Relaxed surfaces of Na2NiC4O3N4H6 (P-1)

Miller indices refer to the conventional cell with roughly a = 7.4 Å, b = 8.9 Å, c = 15.1 Å, alpha = 89.1°, beta = 87.5°, gamma = 84.5°. A slab's termination, or an adsorbate's site, needn't be the most stable one. Unless it was free, the lattice is the bulk crystal's, which may come from another functional.

A (-111) slab (32 C, 48 H, 32 N, 16 Na, 8 Ni and 24 O atoms), relaxed in r2SCAN with the first 100 atoms held:
160
Lattice="12.051 0 0 5.4731 16.0577 0 0 0 27.3485" pbc="T T F"
N 2.343 0.685 10.933
C 13.109 6.315 10.891
N 10.966 9.133 10.941
N 4.627 10.691 10.887
H 8.23 11.009 10.914
H 6.836 10.36 10.976
O 13.448 12.125 10.97
Na 1.781 3.077 11.096
Na 0 0 11.209
O 11.542 2.339 11.203
Na 8.762 8.029 11.209
O 5.982 13.719 11.215
Na 15.744 12.981 11.323
O 4.076 3.932 11.448
H 10.688 5.698 11.443
H 9.294 5.048 11.505
N 12.897 5.366 11.532
N 6.558 6.924 11.478
C 4.415 9.743 11.528
N 15.181 15.372 11.486
N 8.283 3.342 11.616
O 9.768 5.882 11.678
C 5.582 7.439 11.85
C 14.219 15.913 11.851
C 7.871 2.305 11.951
H 11.105 2.725 11.974
H 4.493 3.22 11.956
H 6.434 13.311 11.979
H 3.966 4.639 12.102
H 10.595 10.37 12.34
Ni 7.222 0.665 12.465
Ni 4.059 8.225 12.486
C 12.065 15.075 12.946
C 5.68 1.412 13.123
H 7.039 5.84 13.148
H 7.588 4.424 13.229
C 14.608 9.022 13.164
O 10.577 10.89 13.165
Na 12.8 11.811 13.256
Na 9.436 12.961 13.349
N 11.655 14.034 13.266
C 3.677 6.679 13.39
N 7.027 12.232 13.436
O 1.891 2.768 13.505
H 12.236 7.655 13.53
N 4.687 1.844 13.555
N 13.677 9.551 13.62
O 15.088 12.685 13.575
H 9.101 15.891 13.562
H 2.812 2.504 13.679
N 8.844 8.345 13.729
H 7.658 15.392 13.67
H 1.369 2.005 13.787
O 7.433 5.212 13.773
H 10.286 10.241 13.818
O 8.579 15.128 13.843
N 5.783 16.052 13.793
N 3.443 5.664 13.912
Na 13.085 4.935 14
C 6.793 11.218 13.958
N 10.866 3.862 14.083
Na 9.722 6.085 14.093
H 14.933 13.472 14.119
C 11.368 0.426 14.225
O 11.944 7.006 14.183
C 7.913 8.874 14.184
H 15.482 12.056 14.2
C 10.456 2.821 14.402
Ni 9.826 1.173 14.883
Ni 6.412 9.671 14.862
H 11.926 7.526 15.008
H 6.505 13.257 15.247
H 4.037 4.585 15.37
H 5.977 14.676 15.393
H 11.416 15.172 15.374
C 14.65 15.591 15.397
C 8.302 1.983 15.497
C 4.888 10.457 15.498
O 12.753 12.014 15.67
N 14.238 14.554 15.733
C 6.055 8.153 15.82
N 9.624 12.53 15.817
H 13.227 12.848 15.844
N 7.34 2.524 15.863
N 3.912 10.972 15.871
H 11.833 12.199 15.906
O 6.394 13.964 15.9
Na 6.778 4.915 16.026
Na 4.997 1.838 16.139
O 4.488 4.177 16.133
Na 13.759 9.867 16.139
O 10.979 15.557 16.145
Na 8.69 14.819 16.253
N 2.654 1.153 16.416
O 9.073 5.771 16.378
H 14.291 6.887 16.435
H 3.634 7.536 16.373
N 11.555 8.763 16.408
N 5.843 7.205 16.462
C 9.413 11.581 16.458
H 2.397 3.475 7.977
O 5.675 9.262 8.261
H 5.252 8.414 8.468
N 14.022 10.365 8.452
Na 4.187 11.035 8.532
H 15.934 14.078 8.504
H 3.408 2.599 8.746
O 15.526 13.271 8.827
H 14.561 13.49 8.806
O 2.742 3.299 8.856
N 3.994 6.661 8.907
H 6.413 9.335 8.877
N 5.446 2.205 9.003
C 13.802 9.359 8.994
N 12.876 14.179 8.996
C 5.311 1.097 9.339
C 2.988 7.101 9.296
C 11.879 14.688 9.313
Na 4.954 4.544 9.435
Ni 13.469 7.827 9.928
Ni 10.313 15.466 9.907
H 13.458 11.384 10.347
C 9.621 13.839 10.441
C 3.311 0.173 10.535
H 10.893 2.505 10.509
C 11.927 8.611 10.545
H 13.017 12.832 10.46
H 6.622 13.534 10.516
O 7.75 10.179 10.722
N 9.092 12.866 10.802
N 13.43 5.03 16.546
O 2.72 7.717 16.626
C 1.686 1.665 16.813
H 3.848 4.362 16.833
C 10.594 9.285 16.804
H 11.628 15.391 16.839
C 12.9 4.058 16.908
H 9.504 5.064 16.888
H 9.063 6.512 17.001
Ni 12.208 2.431 17.442
Ni 9.052 10.069 17.42
Na 5.516 13.352 17.914
C 11.737 0.741 18.009
C 10.642 3.208 18.036
C 7.482 10.795 18.052
N 17.075 15.691 18.345
N 9.646 3.717 18.353
C 8.719 8.537 18.354
N 6.476 11.235 18.442
H 7.96 4.406 18.543
O 6.995 4.625 18.521
H 4.057 8.561 18.471
O 7.728 14.597 18.492
H 7.063 15.297 18.602
H 6.587 3.818 18.844
Na 6.284 6.861 18.816
N 8.499 7.531 18.896
H 5.218 9.482 18.88
O 4.795 8.634 19.088
H 8.073 14.421 19.371

A (-111) slab (32 C, 48 H, 32 N, 16 Na, 8 Ni and 24 O atoms), relaxed in r2SCAN with the first 90 atoms held:
160
Lattice="12.051 0 0 5.4731 16.0577 0 0 0 27.3485" pbc="T T F"
H 2.397 3.475 6.727
O 5.675 9.262 7.011
H 5.252 8.414 7.218
N 14.022 10.365 7.202
Na 4.187 11.035 7.282
H 15.934 14.078 7.254
H 3.408 2.599 7.496
O 2.742 3.299 7.606
H 6.413 9.335 7.627
O 15.526 13.271 7.577
H 14.561 13.49 7.556
N 3.994 6.661 7.657
C 13.802 9.359 7.744
N 12.876 14.179 7.746
N 5.446 2.205 7.753
C 2.988 7.101 8.046
C 5.311 1.097 8.089
C 11.879 14.688 8.063
Na 4.954 4.544 8.185
Ni 13.469 7.827 8.678
Ni 10.313 15.466 8.657
H 13.458 11.384 9.097
H 13.017 12.832 9.21
C 9.621 13.839 9.191
C 3.311 0.173 9.285
H 10.893 2.505 9.259
C 11.927 8.611 9.295
H 6.622 13.534 9.266
O 7.75 10.179 9.472
C 13.109 6.315 9.641
N 4.627 10.691 9.637
N 9.092 12.866 9.552
N 2.343 0.685 9.683
N 10.966 9.133 9.691
H 6.836 10.36 9.726
H 8.23 11.009 9.664
O 13.448 12.125 9.72
Na 1.781 3.077 9.846
Na 0 0 9.959
O 11.542 2.339 9.953
Na 8.762 8.029 9.959
O 5.982 13.719 9.965
Na 15.744 12.981 10.073
O 4.076 3.932 10.198
H 10.688 5.698 10.193
N 6.558 6.924 10.228
N 15.181 15.372 10.236
H 9.294 5.048 10.255
N 12.897 5.366 10.282
C 4.415 9.743 10.278
N 8.283 3.342 10.366
O 9.768 5.882 10.428
C 5.582 7.439 10.6
C 14.219 15.913 10.601
C 7.871 2.305 10.701
H 11.105 2.725 10.724
H 4.493 3.22 10.706
H 6.434 13.311 10.729
H 3.966 4.639 10.852
H 10.595 10.37 11.09
Ni 7.222 0.665 11.215
Ni 4.059 8.225 11.236
C 12.065 15.075 11.696
C 5.68 1.412 11.873
H 7.039 5.84 11.898
C 14.608 9.022 11.914
O 10.577 10.89 11.915
H 7.588 4.424 11.979
Na 12.8 11.811 12.006
N 11.655 14.034 12.016
C 3.677 6.679 12.14
Na 9.436 12.961 12.099
N 7.027 12.232 12.186
N 4.687 1.844 12.305
O 1.891 2.768 12.255
H 12.236 7.655 12.28
O 15.088 12.685 12.325
H 9.101 15.891 12.312
H 2.812 2.504 12.429
N 13.677 9.551 12.37
H 7.658 15.392 12.42
H 1.369 2.005 12.537
O 7.433 5.212 12.523
N 8.844 8.345 12.479
N 5.783 16.052 12.543
H 10.286 10.241 12.568
O 8.579 15.128 12.593
Na 13.085 4.935 12.75
N 3.443 5.664 12.662
C 6.793 11.218 12.708
N 10.874 3.806 12.755
Na 9.733 6.09 12.858
C 7.908 8.875 12.921
H 14.916 13.469 12.869
C 11.377 0.414 13.013
O 11.954 7.02 12.953
H 15.47 12.056 12.961
C 10.46 2.791 13.151
Ni 6.401 9.665 13.594
Ni 9.848 1.158 13.708
H 11.912 7.569 13.761
H 6.604 13.302 13.78
H 11.221 15.054 13.901
H 4.14 4.562 14.005
H 6.022 14.69 14.022
C 14.653 15.578 14.227
C 8.314 1.948 14.333
C 4.871 10.444 14.251
C 6.041 8.103 14.481
O 12.762 12.018 14.456
O 6.444 13.951 14.486
N 14.182 14.554 14.521
N 3.9 10.955 14.642
H 11.828 12.204 14.631
N 9.644 12.615 14.572
H 13.231 12.862 14.601
Na 5.016 1.81 14.704
N 7.328 2.445 14.698
O 11.104 15.513 14.748
O 4.415 4.104 14.826
Na 6.837 4.879 14.77
Na 13.751 9.86 14.811
O 9.105 5.771 15.112
N 5.85 7.11 15.057
H 3.581 7.546 15.067
N 11.546 8.928 15.075
Na 8.684 14.794 15.078
C 9.368 11.661 15.182
H 11.972 15.401 15.157
N 2.84 1.144 15.391
H 3.642 4.26 15.388
N 13.511 5.058 15.414
O 2.779 7.806 15.54
C 10.557 9.391 15.475
H 9.533 5.071 15.638
H 14.295 6.991 15.557
C 1.836 1.652 15.69
C 13 4.058 15.726
H 9.034 6.504 15.744
Ni 8.991 10.122 16.092
Ni 12.306 2.413 16.198
Na 5.443 13.295 16.448
C 11.774 0.713 16.67
C 10.715 3.185 16.727
C 7.407 10.806 16.732
N 17.055 15.653 16.936
N 9.716 3.7 17.026
C 8.66 8.56 16.974
H 3.974 8.437 17.086
N 6.393 11.217 17.131
O 7.029 4.597 17.222
O 7.62 14.436 17.215
H 7.991 4.379 17.265
H 6.606 3.76 17.43
H 6.993 15.158 17.382
Na 6.229 6.812 17.466
N 8.44 7.536 17.482
H 5.089 9.407 17.535
O 4.709 8.535 17.711
H 7.95 14.163 18.075

A (-111) slab with H added as an adsorbate (32 C, 49 H, 32 N, 16 Na, 8 Ni and 24 O atoms, net moment 1 μB), relaxed in r2SCAN with the first 90 atoms held:
161
Lattice="12.051 0 0 5.4731 16.0577 0 0 0 27.3485" pbc="T T F"
H 2.397 3.475 6.727
O 5.675 9.262 7.011
H 5.252 8.414 7.218
N 14.022 10.365 7.202
Na 4.187 11.035 7.282
H 15.934 14.078 7.254
H 3.408 2.599 7.496
O 2.742 3.299 7.606
H 6.413 9.335 7.627
O 15.526 13.271 7.577
H 14.561 13.49 7.556
N 3.994 6.661 7.657
C 13.802 9.359 7.744
N 12.876 14.179 7.746
N 5.446 2.205 7.753
C 2.988 7.101 8.046
C 5.311 1.097 8.089
C 11.879 14.688 8.063
Na 4.954 4.544 8.185
Ni 13.469 7.827 8.678
Ni 10.313 15.466 8.657
H 13.458 11.384 9.097
H 13.017 12.832 9.21
C 9.621 13.839 9.191
C 3.311 0.173 9.285
H 10.893 2.505 9.259
C 11.927 8.611 9.295
H 6.622 13.534 9.266
O 7.75 10.179 9.472
C 13.109 6.315 9.641
N 4.627 10.691 9.637
N 9.092 12.866 9.552
N 2.343 0.685 9.683
N 10.966 9.133 9.691
H 6.836 10.36 9.726
H 8.23 11.009 9.664
O 13.448 12.125 9.72
Na 1.781 3.077 9.846
Na 0 0 9.959
O 11.542 2.339 9.953
Na 8.762 8.029 9.959
O 5.982 13.719 9.965
Na 15.744 12.981 10.073
O 4.076 3.932 10.198
H 10.688 5.698 10.193
N 6.558 6.924 10.228
N 15.181 15.372 10.236
H 9.294 5.048 10.255
N 12.897 5.366 10.282
C 4.415 9.743 10.278
N 8.283 3.342 10.366
O 9.768 5.882 10.428
C 5.582 7.439 10.6
C 14.219 15.913 10.601
C 7.871 2.305 10.701
H 11.105 2.725 10.724
H 4.493 3.22 10.706
H 6.434 13.311 10.729
H 3.966 4.639 10.852
H 10.595 10.37 11.09
Ni 7.222 0.665 11.215
Ni 4.059 8.225 11.236
C 12.065 15.075 11.696
C 5.68 1.412 11.873
H 7.039 5.84 11.898
C 14.608 9.022 11.914
O 10.577 10.89 11.915
H 7.588 4.424 11.979
Na 12.8 11.811 12.006
N 11.655 14.034 12.016
C 3.677 6.679 12.14
Na 9.436 12.961 12.099
N 7.027 12.232 12.186
N 4.687 1.844 12.305
O 1.891 2.768 12.255
H 12.236 7.655 12.28
O 15.088 12.685 12.325
H 9.101 15.891 12.312
H 2.812 2.504 12.429
N 13.677 9.551 12.37
H 7.658 15.392 12.42
H 1.369 2.005 12.537
O 7.433 5.212 12.523
N 8.844 8.345 12.479
N 5.783 16.052 12.543
H 10.286 10.241 12.568
O 8.579 15.128 12.593
Na 13.085 4.935 12.75
N 3.443 5.664 12.662
C 6.793 11.218 12.708
N 10.822 3.78 12.749
Na 9.738 6.105 12.855
O 11.966 7.004 12.942
H 15.437 12.016 12.939
H 14.951 13.459 12.89
C 11.382 0.418 13.017
C 7.967 8.899 13.014
C 10.415 2.765 13.151
Ni 9.855 1.121 13.74
H 11.898 7.543 13.759
Ni 6.481 9.731 13.752
H 6.652 13.312 13.786
H 6.138 14.742 13.924
H 11.234 15.023 13.973
H 4.141 4.568 14.131
C 4.867 10.451 14.235
C 14.811 15.507 14.321
C 8.311 1.869 14.398
C 6.038 8.132 14.547
O 12.805 11.987 14.477
O 6.437 13.987 14.455
N 3.879 10.975 14.575
H 11.874 12.218 14.634
N 9.833 12.67 14.55
Na 4.98 1.843 14.705
Na 6.911 4.89 14.726
H 3.384 7.372 14.696
H 13.316 12.792 14.659
N 14.522 14.434 14.675
N 7.324 2.345 14.789
Na 13.735 9.786 14.8
O 11.117 15.556 14.775
O 4.594 4.158 14.891
C 9.452 11.642 14.958
H 14.08 6.787 15.145
N 5.805 7.119 15.075
N 11.582 8.795 15.093
Na 8.707 14.749 15.108
O 9.116 5.837 15.153
H 11.981 15.502 15.199
N 13.267 4.99 15.293
O 2.658 7.517 15.319
C 10.525 9.242 15.294
N 2.842 1.103 15.373
C 12.868 3.955 15.647
Ni 8.865 10.04 15.623
C 1.818 1.578 15.656
H 4.244 4.644 15.656
H 9.569 5.186 15.716
H 9.01 6.613 15.725
Na 4.632 13.231 15.737
C 7.225 10.826 15.782
Ni 12.262 2.287 16.155
N 6.544 11.65 16.385
C 11.773 0.562 16.601
H 3.444 6.547 16.597
C 10.685 3.066 16.705
C 8.371 8.68 16.785
N 17.073 15.486 16.812
N 9.721 3.634 17.02
H 6.661 3.542 17.123
O 7.07 4.411 17.15
H 7.007 12.207 17.11
H 6.821 14.784 17.14
H 8.036 4.198 17.206
O 3.882 5.886 17.183
O 7.693 14.361 17.26
Na 6.133 6.498 17.409
N 8.06 7.782 17.46
H 3.157 5.485 17.669
H 8.02 14.718 18.089

A (-111) slab with H added as an adsorbate (32 C, 49 H, 32 N, 16 Na, 8 Ni and 24 O atoms, net moment 1 μB), relaxed in r2SCAN with the first 90 atoms held:
161
Lattice="12.051 0 0 5.4731 16.0577 0 0 0 27.3485" pbc="T T F"
H 2.397 3.475 6.727
O 5.675 9.262 7.011
H 5.252 8.414 7.218
N 14.022 10.365 7.202
Na 4.187 11.035 7.282
H 15.934 14.078 7.254
H 3.408 2.599 7.496
O 2.742 3.299 7.606
H 6.413 9.335 7.627
O 15.526 13.271 7.577
H 14.561 13.49 7.556
N 3.994 6.661 7.657
C 13.802 9.359 7.744
N 12.876 14.179 7.746
N 5.446 2.205 7.753
C 2.988 7.101 8.046
C 5.311 1.097 8.089
C 11.879 14.688 8.063
Na 4.954 4.544 8.185
Ni 13.469 7.827 8.678
Ni 10.313 15.466 8.657
H 13.458 11.384 9.097
H 13.017 12.832 9.21
C 9.621 13.839 9.191
C 3.311 0.173 9.285
H 10.893 2.505 9.259
C 11.927 8.611 9.295
H 6.622 13.534 9.266
O 7.75 10.179 9.472
C 13.109 6.315 9.641
N 4.627 10.691 9.637
N 9.092 12.866 9.552
N 2.343 0.685 9.683
N 10.966 9.133 9.691
H 6.836 10.36 9.726
H 8.23 11.009 9.664
O 13.448 12.125 9.72
Na 1.781 3.077 9.846
Na 0 0 9.959
O 11.542 2.339 9.953
Na 8.762 8.029 9.959
O 5.982 13.719 9.965
Na 15.744 12.981 10.073
O 4.076 3.932 10.198
H 10.688 5.698 10.193
N 6.558 6.924 10.228
N 15.181 15.372 10.236
H 9.294 5.048 10.255
N 12.897 5.366 10.282
C 4.415 9.743 10.278
N 8.283 3.342 10.366
O 9.768 5.882 10.428
C 5.582 7.439 10.6
C 14.219 15.913 10.601
C 7.871 2.305 10.701
H 11.105 2.725 10.724
H 4.493 3.22 10.706
H 6.434 13.311 10.729
H 3.966 4.639 10.852
H 10.595 10.37 11.09
Ni 7.222 0.665 11.215
Ni 4.059 8.225 11.236
C 12.065 15.075 11.696
C 5.68 1.412 11.873
H 7.039 5.84 11.898
C 14.608 9.022 11.914
O 10.577 10.89 11.915
H 7.588 4.424 11.979
Na 12.8 11.811 12.006
N 11.655 14.034 12.016
C 3.677 6.679 12.14
Na 9.436 12.961 12.099
N 7.027 12.232 12.186
N 4.687 1.844 12.305
O 1.891 2.768 12.255
H 12.236 7.655 12.28
O 15.088 12.685 12.325
H 9.101 15.891 12.312
H 2.812 2.504 12.429
N 13.677 9.551 12.37
H 7.658 15.392 12.42
H 1.369 2.005 12.537
O 7.433 5.212 12.523
N 8.844 8.345 12.479
N 5.783 16.052 12.543
H 10.286 10.241 12.568
O 8.579 15.128 12.593
Na 13.085 4.935 12.75
N 3.443 5.664 12.662
C 6.793 11.218 12.708
N 10.801 3.741 12.799
Na 9.743 6.063 12.855
C 7.903 8.868 12.921
H 15.462 12.034 12.941
H 14.946 13.464 12.886
O 11.937 7.027 12.951
C 11.433 0.416 13.116
C 10.511 2.757 13.357
Ni 6.391 9.665 13.596
H 11.848 7.579 13.751
H 6.655 13.306 13.818
H 6.117 14.726 13.947
H 11.198 15.051 13.992
Ni 10.046 1.12 14.083
H 4.193 4.591 14.122
C 4.87 10.462 14.259
C 14.882 15.487 14.422
C 6.027 8.109 14.497
O 12.804 12.026 14.473
O 6.431 13.978 14.483
H 11.882 12.275 14.638
N 9.761 12.744 14.563
H 13.332 12.83 14.631
C 8.442 1.829 14.677
Na 4.952 1.881 14.729
Na 6.979 4.865 14.745
H 3.37 7.535 14.709
N 3.918 11.003 14.661
N 14.526 14.399 14.658
Na 13.672 9.826 14.818
O 11.084 15.604 14.78
O 4.652 4.202 14.89
N 7.397 2.25 14.981
N 5.85 7.125 15.091
N 11.388 8.99 15.1
C 9.407 11.8 15.149
Na 8.633 14.914 15.103
H 11.976 15.659 15.142
O 9.122 5.928 15.156
H 14.099 6.872 15.165
N 2.702 1.241 15.258
N 13.311 5.254 15.275
O 2.631 7.657 15.32
C 1.659 1.722 15.467
C 12.841 4.214 15.515
C 10.401 9.469 15.49
H 4.29 4.7 15.643
H 8.968 6.724 15.685
H 9.574 5.323 15.773
Na 4.644 13.304 15.826
Ni 12.103 2.527 15.877
C 11.397 0.834 16.012
Ni 8.861 10.313 16.053
H 3.434 6.618 16.575
C 7.363 11.248 16.583
N 16.959 15.801 16.575
C 10.667 3.338 16.74
N 6.458 11.924 16.87
H 6.818 3.504 17.002
C 8.328 8.809 16.962
O 3.848 5.925 17.139
N 9.768 3.929 17.187
O 7.094 4.412 17.162
H 7.379 13.589 17.21
H 8.075 4.312 17.295
O 7.797 14.469 17.277
H 5.616 15.714 17.311
Na 6.099 6.452 17.432
N 7.973 7.835 17.487
H 3.098 5.49 17.559
H 8.278 14.449 18.108

A (-111) slab with H added as an adsorbate (32 C, 49 H, 32 N, 16 Na, 8 Ni and 24 O atoms), relaxed in r2SCAN with the first 90 atoms held:
161
Lattice="12.051 0 0 5.4731 16.0577 0 0 0 27.3485" pbc="T T F"
H 2.397 3.475 6.727
O 5.675 9.262 7.011
H 5.252 8.414 7.218
N 14.022 10.365 7.202
Na 4.187 11.035 7.282
H 15.934 14.078 7.254
H 3.408 2.599 7.496
O 2.742 3.299 7.606
H 6.413 9.335 7.627
O 15.526 13.271 7.577
H 14.561 13.49 7.556
N 3.994 6.661 7.657
C 13.802 9.359 7.744
N 12.876 14.179 7.746
N 5.446 2.205 7.753
C 2.988 7.101 8.046
C 5.311 1.097 8.089
C 11.879 14.688 8.063
Na 4.954 4.544 8.185
Ni 13.469 7.827 8.678
Ni 10.313 15.466 8.657
H 13.458 11.384 9.097
H 13.017 12.832 9.21
C 9.621 13.839 9.191
C 3.311 0.173 9.285
H 10.893 2.505 9.259
C 11.927 8.611 9.295
H 6.622 13.534 9.266
O 7.75 10.179 9.472
C 13.109 6.315 9.641
N 4.627 10.691 9.637
N 9.092 12.866 9.552
N 2.343 0.685 9.683
N 10.966 9.133 9.691
H 6.836 10.36 9.726
H 8.23 11.009 9.664
O 13.448 12.125 9.72
Na 1.781 3.077 9.846
Na 0 0 9.959
O 11.542 2.339 9.953
Na 8.762 8.029 9.959
O 5.982 13.719 9.965
Na 15.744 12.981 10.073
O 4.076 3.932 10.198
H 10.688 5.698 10.193
N 6.558 6.924 10.228
N 15.181 15.372 10.236
H 9.294 5.048 10.255
N 12.897 5.366 10.282
C 4.415 9.743 10.278
N 8.283 3.342 10.366
O 9.768 5.882 10.428
C 5.582 7.439 10.6
C 14.219 15.913 10.601
C 7.871 2.305 10.701
H 11.105 2.725 10.724
H 4.493 3.22 10.706
H 6.434 13.311 10.729
H 3.966 4.639 10.852
H 10.595 10.37 11.09
Ni 7.222 0.665 11.215
Ni 4.059 8.225 11.236
C 12.065 15.075 11.696
C 5.68 1.412 11.873
H 7.039 5.84 11.898
C 14.608 9.022 11.914
O 10.577 10.89 11.915
H 7.588 4.424 11.979
Na 12.8 11.811 12.006
N 11.655 14.034 12.016
C 3.677 6.679 12.14
Na 9.436 12.961 12.099
N 7.027 12.232 12.186
N 4.687 1.844 12.305
O 1.891 2.768 12.255
H 12.236 7.655 12.28
O 15.088 12.685 12.325
H 9.101 15.891 12.312
H 2.812 2.504 12.429
N 13.677 9.551 12.37
H 7.658 15.392 12.42
H 1.369 2.005 12.537
O 7.433 5.212 12.523
N 8.844 8.345 12.479
N 5.783 16.052 12.543
H 10.286 10.241 12.568
O 8.579 15.128 12.593
Na 13.085 4.935 12.75
N 3.443 5.664 12.662
C 6.793 11.218 12.708
N 10.831 3.806 12.692
Na 9.742 6.073 12.796
O 11.945 7.015 12.943
C 7.9 8.873 12.906
H 14.923 13.475 12.865
C 11.378 0.425 13.009
H 15.476 12.061 12.959
C 10.466 2.797 13.153
Ni 6.382 9.657 13.566
H 6.628 13.354 13.705
Ni 9.879 1.172 13.756
H 11.914 7.549 13.76
H 11.268 15.049 13.862
H 4.126 4.528 14.003
H 6.019 14.705 14.075
C 4.852 10.423 14.239
C 14.691 15.586 14.267
C 8.381 1.962 14.435
C 6.005 8.09 14.425
O 12.744 12.04 14.462
O 6.466 13.938 14.465
N 14.209 14.556 14.529
H 11.813 12.239 14.636
N 9.582 12.52 14.623
H 13.226 12.88 14.594
Na 5.118 1.763 14.725
N 3.887 10.912 14.671
O 11.166 15.469 14.732
O 4.453 4.058 14.797
Na 6.825 4.88 14.811
Na 13.697 9.873 14.779
H 3.368 7.4 14.872
N 7.488 2.499 14.971
N 5.804 7.095 14.994
O 9.244 5.602 15.092
N 11.532 8.882 15.113
Na 8.699 14.791 15.084
H 12.041 15.327 15.12
C 9.306 11.558 15.22
N 13.226 4.958 15.29
H 3.685 4.089 15.381
H 9.884 4.946 15.397
H 14.086 6.911 15.44
O 14.661 7.698 15.392
N 2.936 1.168 15.482
C 10.524 9.313 15.499
C 12.781 3.914 15.574
C 1.89 1.598 15.773
H 9.255 6.291 15.774
Ni 12.239 2.223 16.138
Ni 8.929 9.991 16.098
Na 5.432 13.114 16.344
C 11.769 0.482 16.507
H 8.723 2.993 16.571
C 7.323 10.639 16.72
C 10.692 2.804 16.838
H 3.621 8.513 16.845
N 17.1 15.427 16.833
C 8.606 8.397 16.93
N 9.575 3.124 17.136
N 6.291 11.012 17.11
O 7.634 14.309 17.185
H 4.647 9.596 17.294
H 6.918 14.965 17.276
O 6.893 5.026 17.359
Na 5.916 7.186 17.378
N 8.387 7.356 17.406
H 7.721 5.512 17.527
O 4.278 8.731 17.527
H 6.957 4.211 17.864
H 7.979 14.172 18.07

A (-111) slab with H added as an adsorbate (32 C, 49 H, 32 N, 16 Na, 8 Ni and 24 O atoms, net moment 1 μB), relaxed in r2SCAN with the first 90 atoms held:
161
Lattice="12.051 0 0 5.4731 16.0577 0 0 0 27.3485" pbc="T T F"
H 2.397 3.475 6.727
O 5.675 9.262 7.011
H 5.252 8.414 7.218
N 14.022 10.365 7.202
Na 4.187 11.035 7.282
H 15.934 14.078 7.254
H 3.408 2.599 7.496
O 2.742 3.299 7.606
H 6.413 9.335 7.627
O 15.526 13.271 7.577
H 14.561 13.49 7.556
N 3.994 6.661 7.657
C 13.802 9.359 7.744
N 12.876 14.179 7.746
N 5.446 2.205 7.753
C 2.988 7.101 8.046
C 5.311 1.097 8.089
C 11.879 14.688 8.063
Na 4.954 4.544 8.185
Ni 13.469 7.827 8.678
Ni 10.313 15.466 8.657
H 13.458 11.384 9.097
H 13.017 12.832 9.21
C 9.621 13.839 9.191
C 3.311 0.173 9.285
H 10.893 2.505 9.259
C 11.927 8.611 9.295
H 6.622 13.534 9.266
O 7.75 10.179 9.472
C 13.109 6.315 9.641
N 4.627 10.691 9.637
N 9.092 12.866 9.552
N 2.343 0.685 9.683
N 10.966 9.133 9.691
H 6.836 10.36 9.726
H 8.23 11.009 9.664
O 13.448 12.125 9.72
Na 1.781 3.077 9.846
Na 0 0 9.959
O 11.542 2.339 9.953
Na 8.762 8.029 9.959
O 5.982 13.719 9.965
Na 15.744 12.981 10.073
O 4.076 3.932 10.198
H 10.688 5.698 10.193
N 6.558 6.924 10.228
N 15.181 15.372 10.236
H 9.294 5.048 10.255
N 12.897 5.366 10.282
C 4.415 9.743 10.278
N 8.283 3.342 10.366
O 9.768 5.882 10.428
C 5.582 7.439 10.6
C 14.219 15.913 10.601
C 7.871 2.305 10.701
H 11.105 2.725 10.724
H 4.493 3.22 10.706
H 6.434 13.311 10.729
H 3.966 4.639 10.852
H 10.595 10.37 11.09
Ni 7.222 0.665 11.215
Ni 4.059 8.225 11.236
C 12.065 15.075 11.696
C 5.68 1.412 11.873
H 7.039 5.84 11.898
C 14.608 9.022 11.914
O 10.577 10.89 11.915
H 7.588 4.424 11.979
Na 12.8 11.811 12.006
N 11.655 14.034 12.016
C 3.677 6.679 12.14
Na 9.436 12.961 12.099
N 7.027 12.232 12.186
N 4.687 1.844 12.305
O 1.891 2.768 12.255
H 12.236 7.655 12.28
O 15.088 12.685 12.325
H 9.101 15.891 12.312
H 2.812 2.504 12.429
N 13.677 9.551 12.37
H 7.658 15.392 12.42
H 1.369 2.005 12.537
O 7.433 5.212 12.523
N 8.844 8.345 12.479
N 5.783 16.052 12.543
H 10.286 10.241 12.568
O 8.579 15.128 12.593
Na 13.085 4.935 12.75
N 3.443 5.664 12.662
C 6.793 11.218 12.708
N 10.833 3.798 12.682
Na 9.743 6.074 12.806
O 11.943 7.012 12.939
C 7.9 8.873 12.908
H 14.919 13.471 12.87
C 11.384 0.422 13.021
H 15.472 12.055 12.957
C 10.469 2.793 13.148
Ni 6.383 9.657 13.567
H 6.629 13.35 13.718
Ni 9.886 1.171 13.768
H 11.915 7.54 13.759
H 11.259 15.048 13.871
H 4.12 4.538 14.011
H 6.016 14.698 14.102
C 4.846 10.418 14.229
C 14.678 15.585 14.254
C 8.39 1.966 14.45
C 6.005 8.089 14.425
O 12.734 12.031 14.457
O 6.474 13.932 14.481
N 14.185 14.559 14.506
N 3.872 10.9 14.648
H 11.802 12.226 14.634
N 9.584 12.537 14.623
H 13.212 12.872 14.59
Na 5.108 1.772 14.736
O 11.158 15.476 14.736
O 4.446 4.063 14.802
Na 6.826 4.883 14.818
Na 13.69 9.862 14.782
N 7.471 2.498 14.938
H 3.375 7.412 14.879
N 5.804 7.093 14.992
O 9.249 5.602 15.098
N 11.518 8.888 15.1
Na 8.696 14.804 15.101
H 12.03 15.331 15.128
C 9.303 11.574 15.215
N 13.253 5.01 15.275
H 3.676 4.09 15.385
H 9.885 4.96 15.438
H 14.094 6.899 15.427
O 14.658 7.697 15.39
N 2.96 1.167 15.522
C 10.511 9.322 15.487
C 12.801 3.971 15.567
C 1.924 1.624 15.814
H 9.229 6.301 15.77
Ni 8.919 10.005 16.087
Ni 12.267 2.281 16.168
Na 5.457 13.157 16.392
C 11.737 0.537 16.471
H 8.824 3.035 16.594
C 7.314 10.655 16.711
H 3.622 8.496 16.838
N 17.051 15.473 16.761
C 8.588 8.411 16.914
C 10.764 2.893 16.953
N 6.284 11.029 17.102
N 9.625 3.206 17.211
O 7.585 14.363 17.205
H 4.647 9.583 17.281
H 6.889 15.046 17.254
O 6.907 5.008 17.356
Na 5.909 7.156 17.384
N 8.366 7.37 17.389
H 7.738 5.489 17.519
O 4.282 8.717 17.517
H 6.99 4.179 17.836
H 7.939 14.288 18.095
